Relaxed structures from a DFT study of these cases:
- an O vacancy near the interface of amorphous Al2O3 on amorphous InGaZn4O7
- an O vacancy with added H and F near the interface of amorphous Al2O3 on amorphous InGaZn4O7

They can include metastable forms and reference structures, such as a clean host or a free molecule. Learned potentials proposed many of the starting structures, and made any amorphous part.

A periodic cell (Al52FGa11HIn11O154Zn44), relaxed in r2SCAN:
274
Lattice="11 0 0 0 11 0 0 0 25.5228" pbc="T T T"
O 2.19 0.31 0.015
Al 3.631 1.338 0.069
Zn 3.578 4.386 0.055
Zn 0.562 1.314 0.207
O 5.532 3.892 0.182
O 8.566 7.736 0.177
Al 10.696 4.562 0.36
Zn 2.254 6.963 0.393
Zn 10.521 7.892 0.434
Zn 5.096 8.629 0.396
Ga 6.659 0.494 0.529
O 7.017 9.724 0.588
In 7.568 5.805 0.675
O 3.216 8.832 0.802
Zn 8.622 2.307 1.437
O 2.992 5.589 1.449
O 6.016 7.19 1.444
O 3.954 1.87 1.724
O 10.427 1.554 1.834
O 6.876 1.367 2.133
O 7.758 3.984 2.075
O 0.875 7.599 2.091
In 7.751 8.444 2.127
O 10.853 4.461 2.151
In 5.699 3.191 2.28
Zn 4.456 6.52 2.387
Zn 1.349 5.695 2.582
O 8.702 6.597 2.573
Zn 2.357 8.902 2.629
Zn 10.72 10.889 2.79
O 9.542 9.361 2.947
O 1.67 10.678 3.045
Ga 3.045 0.952 3.071
Zn 0.324 2.766 3.176
O 4.856 4.87 3.317
Zn 10.474 7.675 3.518
In 8.936 4.814 3.649
O 3.792 7.915 3.618
O 6.953 9.607 3.633
O 2.15 2.429 3.817
O 4.397 10.986 3.845
Zn 6.3 0.637 3.866
O 5.483 2.52 4.389
O 1.943 5.47 4.447
Zn 5.266 8.974 4.414
Ga 8.64 10.03 4.588
O 10.183 3.36 4.712
In 3.415 3.845 4.666
O 10.273 0.175 4.778
Zn 5.73 5.747 4.811
O 0.902 8.376 4.843
O 9.943 6.304 5.04
Zn 2.587 7.314 5.058
Zn 1.001 10.323 5.213
O 7.553 5.019 5.281
O 7.672 0.457 5.35
O 6.337 7.389 5.515
Zn 4.293 0.508 5.736
In 0.364 4.831 5.742
O 8.895 8.646 5.78
Zn 9.417 1.592 5.897
Ga 8.103 6.872 5.901
O 4.635 4.675 6.087
O 2.429 0.244 6.175
In 6.437 3.254 6.18
O 5.135 9.78 6.188
O 1.812 3.595 6.648
In 10.72 7.948 6.587
O 3.238 7.784 6.807
Zn 6.68 10.822 6.927
Zn 1.513 1.662 7.006
O 5.396 1.479 7.059
O 8.174 2.469 7.143
Zn 5.302 8.157 7.171
O 0.561 6.174 7.425
O 0.713 9.531 7.429
Zn 2.745 9.623 7.446
O 10.691 1.51 7.572
O 8.733 6.904 7.718
Zn 4.674 5.136 7.965
O 6.234 4.058 8.217
Zn 2.336 6.818 8.183
Zn 9.675 2.883 8.513
Ga 1.941 3.858 8.51
O 5.598 6.799 8.462
O 6.807 9.706 8.484
Zn 4.206 1.224 8.578
Zn 0.012 10.872 8.622
O 2.516 2.132 8.848
Zn 6.937 2.333 8.769
Zn 7.281 5.654 8.842
Zn 10.228 5.727 8.922
O 3.815 10.343 8.899
O 3.086 5.166 9.066
In 8.36 8.506 9.156
O 8.77 4.483 9.31
O 0.381 4.03 9.442
O 9.52 10.14 9.711
O 2.293 7.829 9.769
O 5.64 1.428 9.96
O 8.537 2.043 10.047
Zn 5.715 10.321 10.078
O 1.127 0.001 10.235
O 10.362 7.125 10.261
Zn 5.502 7.42 10.279
O 7.502 7.095 10.41
In 2.828 9.674 10.681
Ga 8.557 0.382 10.814
In 2.065 1.749 10.946
Ga 8.354 3.673 11.031
Ga 1.032 7.321 10.969
Zn 3.459 5.135 11.114
O 4.762 8.961 11.208
O 6.558 3.916 11.335
Ga 5.334 2.518 11.418
O 3.619 3.214 11.379
Zn 0.311 4.445 11.417
Zn 10.784 9.985 11.411
O 7.156 10.443 11.407
O 4.844 6.299 11.731
Zn 8.919 6.908 11.798
O 3.375 0.378 11.859
O 9.482 4.88 11.881
O 1.673 5.819 11.947
O 1.187 8.815 12.028
O 9.766 0.401 12.188
O 0.649 2.695 12.171
Zn 6.236 5.337 12.688
O 9.383 8.624 12.675
O 8.378 2.552 12.938
Zn 4.764 7.936 12.908
Zn 7.756 9.607 13.022
Ga 10.136 1.949 13.141
O 5.562 1.655 13.15
Al 4.031 0.602 13.447
H 4.985 4.59 13.486
O 7.806 6.239 13.534
Zn 0.001 8.577 13.709
Zn 8.994 4.767 13.815
Al 1.986 6.154 13.781
O 3.081 7.55 13.852
Zn 1.492 2.723 14.117
Zn 4.223 3.366 14.121
O 6.369 8.444 14.082
Ga 7.123 1.978 14.19
O 3.144 1.767 14.332
O 2.474 4.514 14.271
O 0.373 6.748 14.295
O 4.22 10.05 14.336
O 0.185 1.242 14.421
O 10.366 3.699 14.432
F 6.975 4.004 14.626
O 7.202 10.832 14.596
O 1.256 9.648 14.815
Al 2.872 8.935 14.931
Al 7.529 7.328 14.957
Al 5.782 9.819 15.26
Al 0.38 10.996 15.568
O 9.004 7.83 15.834
O 7.904 1.854 15.898
O 5.073 3.064 15.936
O 4.34 5.483 16.036
O 9.73 10.392 15.989
Al 8.155 0.142 16.088
Al 10.701 3.788 16.123
Al 2.737 4.564 16.13
Al 5.987 4.698 16.133
Al 0.273 6.725 16.074
O 6.724 6.375 16.172
O 1.427 3.284 16.268
O 1.903 6.126 16.273
O 5.364 0.127 16.579
O 10.167 5.45 16.632
O 3.246 8.489 16.575
O 6.429 8.902 16.668
Al 9.737 8.92 16.991
O 0.928 0.57 17.056
Al 4.94 1.771 17.094
O 7.461 4.205 17.149
O 0.359 8.211 17.087
O 9.864 2.93 17.335
Al 3.522 6.393 17.441
Al 1.655 2.022 17.528
Al 8 2.553 17.599
Al 8.693 5.34 17.664
Al 6.44 7.408 17.752
Al 1.989 8.643 17.818
O 7.743 10.943 17.808
O 3.348 1.559 17.893
O 3.095 4.597 17.942
Al 6.086 10.193 17.997
O 6.209 2.315 18.259
O 5.072 6.457 18.41
O 7.829 6.601 18.559
O 2.523 7.217 18.667
O 9.513 9.405 18.697
O 2.235 10.043 18.835
O 1.136 2.888 18.975
O 8.822 1.871 19.139
O 5.938 8.756 19.053
Al 3.347 0.362 19.232
Al 10.242 3.046 19.167
O 9.249 4.583 19.222
O 5.104 0.104 19.336
Al 8.963 0.105 19.281
Al 2.536 4.134 19.525
Al 5.777 3.081 19.762
O 3.977 3.064 20.142
O 6.489 4.677 20.103
O 1.166 5.277 20.077
Al 5.219 5.912 20.085
Al 10.037 8.493 20.095
Al 8.189 5.628 20.209
O 0.762 8.388 20.172
O 10.703 0.229 20.289
Al 2.052 6.95 20.35
Al 1.22 10.129 20.424
O 9.337 7 20.504
O 3.6 5.551 20.65
Al 5.043 8.629 20.58
O 7.771 10.766 20.593
O 2.483 0.412 20.796
Al 6.121 0.317 20.863
O 10.568 3.003 20.993
O 3.324 8.329 21.012
O 5.949 2.039 21.181
O 5.873 7.145 21.195
Al 0.586 4.363 21.444
Al 10.772 1.397 21.704
O 9.561 9.183 21.681
O 5.324 9.964 21.679
Al 4.302 2.599 21.878
O 2.199 3.752 22.06
O 8.377 5.555 22.073
O 1.851 6.618 22.158
Al 9.046 7.297 22.228
Al 8.417 10.459 22.265
O 0.984 10.055 22.375
O 9.253 1.106 22.549
Al 3.304 5.315 22.523
Al 2.381 0.297 22.59
O 3.993 1.121 22.795
O 4.736 4.063 22.833
Al 2.991 8.053 22.775
O 6.859 0.294 23.046
O 1.1 1.59 22.965
O 10.798 4.812 22.983
O 7.639 7.956 23.009
Al 5.989 7.211 23.094
O 4.229 6.809 23.175
O 10.455 7.484 23.31
O 7.57 3.365 23.413
Al 8.973 4.567 23.365
Al 10.641 9.303 23.389
Al 5.092 10.549 23.41
O 3.279 9.831 23.514
Al 7.917 1.644 23.573
Al 0.838 6.34 23.68
Al 1.669 3.243 23.789
O 8.99 9.932 23.93
Al 6.06 4.21 24.015
O 2.296 5.074 24.107
O 5.762 8.849 24.116
O 6.555 5.874 24.22
O 1.954 7.851 24.247
Al 7.71 8.885 24.573
O 3.05 2.724 24.769
Al 2.138 9.562 25.03
O 5.058 0.398 25.115
O 0.414 3.146 25.118
O 9.085 4.714 25.148
O 0.317 9.533 25.106
O 8.034 1.471 25.3
O 0.355 6.13 25.447

A periodic cell (Al52FGa11HIn11O154Zn44), relaxed in r2SCAN:
274
Lattice="11 0 0 0 11 0 0 0 25.5228" pbc="T T T"
O 2.184 0.34 0.002
Al 3.629 1.367 0.061
Zn 3.566 4.403 0.066
Zn 0.554 1.333 0.23
O 5.521 3.904 0.189
O 8.566 7.759 0.194
Al 10.689 4.581 0.366
Zn 2.245 6.991 0.415
Zn 5.092 8.651 0.401
Ga 6.653 0.512 0.53
Zn 10.52 7.912 0.457
O 7.011 9.742 0.602
In 7.567 5.819 0.685
O 3.214 8.86 0.815
Zn 8.619 2.321 1.449
O 6.012 7.202 1.445
O 2.988 5.605 1.458
O 3.949 1.891 1.718
O 10.417 1.558 1.85
O 6.876 1.378 2.138
O 7.75 3.995 2.086
O 0.87 7.606 2.094
In 7.743 8.453 2.141
O 10.847 4.473 2.155
In 5.69 3.201 2.295
Zn 4.462 6.52 2.397
Zn 1.345 5.7 2.594
O 8.706 6.606 2.588
Zn 2.351 8.904 2.654
Zn 10.712 10.895 2.822
O 9.529 9.362 2.972
O 1.661 10.685 3.032
Ga 3.035 0.954 3.052
Zn 0.326 2.78 3.178
O 4.863 4.882 3.346
Zn 10.467 7.67 3.531
O 3.781 7.901 3.63
In 8.928 4.823 3.669
O 6.938 9.574 3.674
Zn 6.314 0.611 3.848
O 2.152 2.437 3.806
O 4.403 10.974 3.789
O 5.462 2.502 4.397
Zn 5.233 8.967 4.443
O 1.933 5.456 4.455
Ga 8.64 10.004 4.626
O 10.183 3.36 4.714
In 3.412 3.844 4.685
O 10.268 0.156 4.806
O 0.908 8.352 4.832
Zn 5.718 5.768 4.858
O 9.938 6.293 5.073
Zn 2.591 7.286 5.081
O 7.542 5.021 5.297
Zn 0.996 10.298 5.258
O 7.652 0.428 5.366
O 6.344 7.397 5.586
Zn 4.303 0.581 5.65
In 0.363 4.817 5.764
O 8.912 8.629 5.826
Zn 9.422 1.584 5.905
Ga 8.11 6.858 5.962
O 2.454 0.276 6.13
O 4.64 4.66 6.113
In 6.439 3.249 6.186
O 4.983 9.768 6.204
O 1.836 3.588 6.648
In 10.746 7.931 6.608
O 3.27 7.694 6.83
Zn 6.605 10.786 6.897
O 5.397 1.463 7.022
Zn 1.521 1.655 6.994
O 8.199 2.486 7.131
Zn 5.37 8.153 7.246
Zn 2.91 9.611 7.318
O 0.817 9.512 7.36
O 0.561 6.153 7.451
O 10.703 1.497 7.558
O 8.712 6.877 7.787
Zn 4.675 5.106 8.001
O 6.237 4.021 8.236
Zn 2.348 6.774 8.217
O 6.703 9.557 8.377
Zn 4.221 1.186 8.541
Zn 9.704 2.862 8.542
Ga 1.97 3.827 8.515
O 5.601 6.747 8.539
Zn 0.048 10.822 8.54
O 2.545 2.099 8.847
Zn 6.998 2.318 8.761
Zn 7.294 5.592 8.892
Zn 10.209 5.694 8.947
O 3.85 10.296 8.898
O 3.108 5.104 9.134
In 8.259 8.499 9.238
O 0.387 3.976 9.41
O 8.772 4.423 9.388
O 9.555 10.083 9.602
O 5.695 1.343 9.87
O 2.383 7.685 9.854
Zn 5.685 10.246 10.044
O 8.55 1.983 10.054
O 1.134 10.938 10.151
O 10.46 7.053 10.301
Zn 5.449 7.318 10.355
O 7.497 7.004 10.493
In 2.816 9.588 10.625
Ga 8.629 0.306 10.768
In 2.073 1.671 10.919
Ga 1.114 7.207 11.067
Ga 8.402 3.564 11.153
Zn 3.483 5.029 11.244
O 7.308 10.139 11.166
O 4.762 8.887 11.255
Zn 10.818 9.937 11.335
Ga 5.394 2.37 11.373
O 3.701 3.107 11.445
O 6.586 3.821 11.434
Zn 0.372 4.381 11.372
Zn 9.031 6.912 11.749
O 3.226 0.229 11.858
O 9.557 4.843 11.877
O 4.91 6.17 11.884
O 1.205 8.778 12.013
O 9.832 0.378 12.142
O 1.712 5.71 12.05
O 0.728 2.654 12.157
Zn 6.561 5.448 12.547
O 9.409 8.636 12.632
O 5.666 1.145 12.775
O 8.44 2.464 12.915
Zn 7.717 9.516 12.943
Zn 4.713 7.859 12.972
Ga 10.217 1.939 13.142
Al 4.088 0.447 13.33
O 8.01 6.235 13.616
Zn 0.034 8.61 13.652
Zn 9.636 5.216 13.815
O 3.008 7.495 13.88
Ga 7.136 1.744 14.041
Al 1.977 6.032 13.995
Zn 1.663 2.659 14.132
O 0.178 6.686 14.143
O 6.415 8.411 14.092
Zn 4.406 3.242 14.175
O 2.798 4.42 14.224
O 3.336 1.659 14.289
F 5.854 4.811 14.345
O 4.229 9.944 14.343
O 0.305 1.199 14.374
O 10.577 3.705 14.39
H 6.064 2.722 14.572
O 7.252 10.789 14.577
O 1.256 9.588 14.849
Al 7.595 7.33 14.97
Al 2.869 8.87 14.963
Al 5.798 9.833 15.249
Al 0.407 10.982 15.559
O 8.05 1.835 15.844
O 9.085 7.818 15.848
O 1.693 5.943 15.898
Al 0.113 6.759 15.972
O 9.761 10.377 15.977
Al 8.201 0.15 16.086
Al 10.832 3.842 16.103
O 4.272 5.828 16.09
O 4.628 3.399 16.222
Al 2.933 4.532 16.159
Al 5.833 4.942 16.153
O 1.549 3.259 16.252
O 6.783 6.491 16.266
O 5.379 0.239 16.533
O 10.076 5.455 16.551
O 3.183 8.416 16.625
O 6.369 8.97 16.694
O 7.404 4.223 16.92
Al 9.763 8.944 17.013
O 0.933 0.552 17.059
Al 4.884 1.867 17.094
O 0.352 8.172 17.082
O 9.944 2.977 17.282
Al 1.645 2.018 17.53
Al 8.046 2.604 17.474
Al 3.553 6.54 17.532
Al 8.575 5.391 17.557
Al 6.446 7.516 17.822
O 7.756 10.928 17.793
O 3.327 1.566 17.922
Al 1.921 8.676 17.852
O 3.025 4.795 17.963
Al 6.073 10.286 17.988
O 6.226 2.375 18.196
O 5.081 6.556 18.493
O 7.816 6.64 18.579
O 2.444 7.251 18.69
O 9.534 9.431 18.704
O 2.225 10.068 18.854
O 8.838 1.899 19.045
O 1.143 2.938 18.956
Al 10.236 3.096 19.11
O 9.17 4.588 19.112
O 5.962 8.849 19.084
Al 8.961 0.144 19.26
O 5.103 0.172 19.332
Al 3.34 0.384 19.253
Al 2.516 4.196 19.515
Al 5.787 3.108 19.722
O 3.979 3.127 20.107
O 6.487 4.705 20.084
O 1.141 5.316 20.099
Al 5.218 5.934 20.14
Al 10.03 8.514 20.107
Al 8.203 5.644 20.175
O 0.753 8.43 20.194
O 10.693 0.267 20.294
Al 2.029 6.982 20.382
Al 1.203 10.168 20.447
O 9.364 7.002 20.503
Al 5.047 8.657 20.596
O 7.78 10.826 20.586
O 3.585 5.595 20.67
O 2.472 0.444 20.808
Al 6.124 0.357 20.868
O 10.539 3.047 20.954
O 3.325 8.354 21.021
O 5.94 2.082 21.156
O 5.877 7.18 21.222
Al 0.573 4.379 21.449
Al 10.755 1.449 21.69
O 9.536 9.201 21.68
O 5.319 10.005 21.676
Al 4.292 2.643 21.852
O 2.194 3.778 22.058
O 8.377 5.562 22.053
O 1.844 6.655 22.179
Al 9.042 7.306 22.227
Al 8.421 10.502 22.259
O 0.972 10.086 22.39
Al 3.293 5.344 22.537
Al 2.37 0.337 22.602
O 9.249 1.148 22.553
O 3.988 1.163 22.782
O 4.73 4.095 22.826
Al 2.991 8.083 22.791
O 6.854 0.333 23.03
O 1.083 1.633 22.95
O 10.791 4.822 22.991
O 7.646 7.952 23.037
Al 5.987 7.233 23.117
O 4.225 6.835 23.193
O 10.451 7.507 23.311
O 7.556 3.389 23.419
Al 8.959 4.59 23.366
Al 10.632 9.326 23.403
Al 5.087 10.583 23.407
O 3.275 9.863 23.518
Al 7.912 1.673 23.58
Al 0.832 6.365 23.694
Al 1.656 3.27 23.791
O 8.979 9.963 23.928
Al 6.045 4.227 24.023
O 2.285 5.096 24.112
O 5.763 8.88 24.118
O 6.549 5.888 24.232
O 1.953 7.878 24.264
Al 7.713 8.904 24.583
O 3.044 2.75 24.762
Al 2.133 9.587 25.042
O 5.057 0.428 25.107
O 0.41 3.162 25.13
O 0.308 9.554 25.117
O 9.078 4.733 25.15
O 8.029 1.49 25.305
O 0.347 6.149 25.453

A periodic cell (Al52FGa11HIn11O154Zn44), relaxed in r2SCAN:
274
Lattice="11 0 0 0 11 0 0 0 25.5228" pbc="T T T"
O 2.187 0.334 0.006
Al 3.628 1.364 0.066
Zn 3.58 4.411 0.064
Zn 0.551 1.325 0.215
O 5.532 3.91 0.187
O 8.554 7.754 0.187
Al 10.687 4.581 0.372
Zn 2.244 6.984 0.397
Zn 10.511 7.908 0.439
Zn 5.086 8.646 0.41
Ga 6.653 0.512 0.532
O 7.008 9.742 0.605
In 7.554 5.82 0.683
O 3.206 8.85 0.806
Zn 8.616 2.323 1.44
O 2.988 5.609 1.452
O 6.008 7.206 1.456
O 3.948 1.895 1.72
O 10.416 1.563 1.841
O 6.876 1.384 2.134
O 7.746 3.997 2.077
O 0.867 7.609 2.08
In 7.74 8.457 2.142
O 10.844 4.476 2.161
In 5.688 3.202 2.293
Zn 4.453 6.526 2.399
Zn 1.347 5.706 2.585
O 8.697 6.607 2.579
Zn 2.341 8.912 2.638
Zn 10.704 10.899 2.808
O 9.528 9.364 2.971
O 1.656 10.692 3.026
Ga 3.033 0.96 3.054
Zn 0.322 2.776 3.177
O 4.847 4.879 3.335
Zn 10.465 7.671 3.504
In 8.927 4.819 3.649
O 3.779 7.921 3.616
O 6.947 9.603 3.665
O 2.148 2.441 3.81
O 4.402 10.986 3.791
Zn 6.311 0.634 3.853
O 5.475 2.514 4.395
O 1.934 5.475 4.446
Zn 5.236 8.989 4.416
Ga 8.639 10.023 4.624
O 10.176 3.365 4.713
In 3.405 3.852 4.689
O 10.265 0.172 4.793
Zn 5.721 5.755 4.835
O 0.899 8.366 4.813
O 9.93 6.312 5.044
Zn 2.586 7.311 5.061
Zn 0.993 10.311 5.227
O 7.545 5.011 5.279
O 7.666 0.465 5.359
O 6.344 7.399 5.529
Zn 4.295 0.577 5.662
In 0.356 4.834 5.743
O 8.89 8.653 5.845
Zn 9.412 1.608 5.902
Ga 8.104 6.854 5.91
O 2.444 0.266 6.115
O 4.648 4.664 6.107
In 6.443 3.249 6.201
O 5.034 9.793 6.182
O 1.834 3.611 6.616
In 10.743 7.942 6.577
O 3.246 7.76 6.805
Zn 6.618 10.84 6.896
O 5.385 1.489 7.017
Zn 1.53 1.674 6.953
O 8.19 2.485 7.174
Zn 5.327 8.172 7.186
O 0.556 6.167 7.428
O 0.78 9.53 7.356
Zn 2.853 9.652 7.366
O 10.709 1.533 7.532
O 8.713 6.834 7.722
Zn 4.69 5.147 7.984
O 6.249 4.055 8.243
Zn 2.346 6.812 8.187
O 6.699 9.657 8.402
Ga 1.991 3.847 8.484
O 5.601 6.801 8.477
Zn 0.03 10.867 8.514
Zn 4.266 1.228 8.57
Zn 9.717 2.872 8.552
O 2.544 2.103 8.758
Zn 7.018 2.382 8.84
Zn 7.3 5.599 8.897
Zn 10.237 5.719 8.938
O 3.814 10.354 8.915
In 8.252 8.482 9.046
O 3.098 5.159 9.074
O 0.424 3.989 9.421
O 8.816 4.45 9.412
O 9.491 10.082 9.532
O 2.339 7.743 9.815
O 5.714 1.387 9.935
O 8.622 2.004 10.101
Zn 5.675 10.275 10.072
O 1.093 10.962 10.143
O 10.435 7.134 10.249
Zn 5.467 7.375 10.307
O 7.495 7.067 10.365
Ga 8.543 0.282 10.708
In 2.795 9.619 10.657
In 2.127 1.686 10.835
Ga 1.098 7.207 11.027
Zn 10.747 9.745 11.137
O 3.659 3.155 11.231
Ga 8.466 3.654 11.177
Zn 3.492 5.071 11.192
O 4.731 8.925 11.223
O 7.22 10.234 11.286
Ga 5.393 2.463 11.429
O 6.651 3.861 11.386
Zn 0.407 4.391 11.37
Zn 8.909 6.945 11.68
O 4.881 6.247 11.781
O 3.162 0.256 11.921
O 9.634 4.954 11.914
O 1.702 5.749 12.049
O 1.153 8.763 12.003
O 9.791 0.142 12.067
O 0.755 2.632 12.144
Zn 6.299 5.284 12.74
O 9.359 8.546 12.696
Ga 10.319 1.658 12.826
O 8.669 2.522 12.849
Zn 4.728 7.886 12.94
O 5.394 1.567 13.027
Zn 7.751 9.61 13.045
Al 3.991 0.536 13.418
H 4.996 4.481 13.468
O 7.854 6.243 13.57
Zn 0.004 8.637 13.658
Zn 9.677 5.582 13.78
O 2.995 7.56 13.861
Al 2.019 6.088 13.988
Zn 4.472 3.095 14.082
O 6.29 8.353 14.107
Zn 1.596 2.671 14.151
O 2.571 4.413 14.25
O 0.248 6.684 14.301
O 4.208 10.005 14.344
O 0.05 1.411 14.457
O 3.153 1.637 14.457
Ga 8.415 2.974 14.597
F 6.91 4.074 14.718
O 7.259 10.611 14.661
O 9.95 3.966 14.793
O 1.224 9.711 14.763
Al 2.844 8.962 14.922
Al 7.516 7.334 14.967
Al 5.781 9.792 15.253
Al 0.353 0.068 15.531
O 9.013 7.85 15.84
Al 8.123 0.16 16.047
O 8.004 1.89 15.981
O 4.383 5.675 16.006
O 1.907 6.083 16.045
O 9.736 10.447 15.994
O 4.785 3.266 16.092
Al 2.97 4.473 16.091
Al 0.287 6.779 16.133
Al 5.962 4.801 16.215
O 1.458 3.321 16.27
Al 10.787 3.938 16.33
O 6.817 6.399 16.268
O 5.372 0.181 16.57
O 3.183 8.474 16.573
O 6.324 8.898 16.716
O 10.256 5.573 16.888
O 0.953 0.594 17.013
Al 9.733 8.975 16.976
Al 4.904 1.805 17.088
O 0.374 8.288 17.062
O 7.48 4.21 17.165
O 9.905 2.981 17.42
Al 3.505 6.49 17.389
Al 1.653 2.041 17.528
Al 8.013 2.566 17.689
Al 8.66 5.395 17.733
Al 6.43 7.46 17.814
Al 1.966 8.705 17.842
O 7.737 10.961 17.796
O 3.335 1.588 17.921
O 3.091 4.693 17.91
Al 6.067 10.231 17.996
O 6.193 2.35 18.251
O 5.035 6.521 18.428
O 2.445 7.223 18.628
O 7.784 6.623 18.654
O 9.505 9.409 18.699
O 2.232 10.09 18.854
O 1.146 2.925 18.972
O 5.959 8.81 19.101
O 8.82 1.876 19.186
Al 10.238 3.071 19.224
O 5.093 0.141 19.347
Al 8.943 0.105 19.284
Al 3.342 0.407 19.264
O 9.188 4.577 19.284
Al 2.53 4.18 19.486
Al 5.745 3.101 19.766
O 3.95 3.101 20.132
O 6.45 4.695 20.118
O 1.155 5.29 20.079
Al 5.196 5.942 20.091
Al 10.029 8.5 20.105
O 0.757 8.419 20.169
O 10.696 0.247 20.296
Al 8.159 5.648 20.265
Al 2.041 6.967 20.343
Al 1.208 10.158 20.442
O 9.361 6.996 20.536
O 3.575 5.586 20.646
Al 5.04 8.653 20.601
O 7.756 10.781 20.602
O 2.469 0.444 20.821
Al 6.107 0.341 20.878
O 10.587 3.014 21.021
O 3.311 8.345 21.001
O 5.912 2.063 21.185
O 5.861 7.162 21.21
Al 0.602 4.381 21.46
Al 10.77 1.402 21.725
O 9.549 9.2 21.687
O 5.3 9.992 21.694
Al 4.257 2.636 21.883
O 2.209 3.763 22.081
O 8.35 5.587 22.111
O 1.833 6.64 22.158
Al 9.04 7.325 22.248
Al 8.404 10.474 22.272
O 0.967 10.083 22.388
Al 3.295 5.343 22.532
Al 2.37 0.324 22.616
O 9.242 1.121 22.555
O 3.976 1.155 22.814
O 4.727 4.096 22.833
Al 2.973 8.078 22.774
O 6.846 0.318 23.046
O 1.088 1.611 22.99
O 10.792 4.833 22.987
O 7.625 7.987 23.017
Al 5.976 7.235 23.108
O 4.213 6.839 23.178
O 10.444 7.51 23.332
O 7.564 3.385 23.416
Al 8.97 4.585 23.379
Al 10.63 9.329 23.408
Al 5.079 10.573 23.422
O 3.267 9.851 23.517
Al 7.907 1.664 23.576
Al 0.828 6.363 23.689
Al 1.661 3.268 23.809
O 8.978 9.954 23.94
Al 6.051 4.232 24.017
O 2.287 5.103 24.114
O 5.75 8.873 24.13
O 6.534 5.9 24.235
O 1.94 7.875 24.249
Al 7.698 8.905 24.587
O 3.046 2.755 24.779
Al 2.13 9.583 25.039
O 5.052 0.418 25.12
O 0.406 3.165 25.133
O 0.308 9.559 25.12
O 9.076 4.73 25.159
O 8.027 1.488 25.302
O 0.344 6.146 25.452
